Relaxed structures: Pnma NiGe(001) on 4H SiC(11-20)

3 cells of NiGe(001) on 1 of SiC(11-20), with [100] along [1-100]; the film is strained by +0.2% and −2.1% in the plane and +1.2% along its normal. The learned potential PET-MAD placed the film on the substrate, for up to three pairs of terminations. DFT then relaxed up to 6 Å on each side of the interface, with the rest of the substrate held and the rest of the film rigid, and the same atoms of each slab alone.

The strained slab of Pnma NiGe(001) alone (24 Ge and 24 Ni atoms), relaxed in r2SCAN+rVV10:
48
Lattice="5.3243 0 0 0 10.0628 0 0 0 24" pbc="T T F"
Ge 2.858 2.487 6.663
Ge 2.858 5.841 6.663
Ge 2.858 9.195 6.663
Ni 4.396 0.809 7.392
Ni 4.396 4.164 7.392
Ni 4.396 7.518 7.392
Ni 1.855 0.809 7.968
Ni 1.855 4.164 7.968
Ni 1.855 7.518 7.968
Ge 0.244 2.486 8.502
Ge 0.244 5.841 8.502
Ge 0.244 9.195 8.502
Ge 3.497 0.809 9.574
Ge 3.497 4.164 9.574
Ge 3.497 7.518 9.574
Ni 1.871 2.486 10.21
Ni 1.871 5.841 10.21
Ni 1.871 9.195 10.21
Ni 4.551 2.487 10.875
Ni 4.551 5.841 10.875
Ni 4.551 9.195 10.875
Ge 0.834 0.809 11.519
Ge 0.834 4.164 11.519
Ge 0.834 7.518 11.519
Ge 2.88 2.485 12.476
Ge 2.88 5.84 12.476
Ge 2.88 9.194 12.476
Ni 4.489 0.811 13.144
Ni 4.489 4.165 13.144
Ni 4.489 7.519 13.144
Ni 1.849 0.808 13.789
Ni 1.849 4.163 13.789
Ni 1.849 7.517 13.789
Ge 0.242 2.487 14.411
Ge 0.242 5.842 14.411
Ge 0.242 9.196 14.411
Ge 3.486 0.809 15.464
Ge 3.486 4.163 15.464
Ge 3.486 7.517 15.464
Ni 1.9 2.487 16.028
Ni 1.9 5.841 16.028
Ni 1.9 9.195 16.028
Ni 4.63 2.485 16.621
Ni 4.63 5.839 16.621
Ni 4.63 9.193 16.621
Ge 0.817 0.806 17.22
Ge 0.817 4.161 17.22
Ge 0.817 7.515 17.22
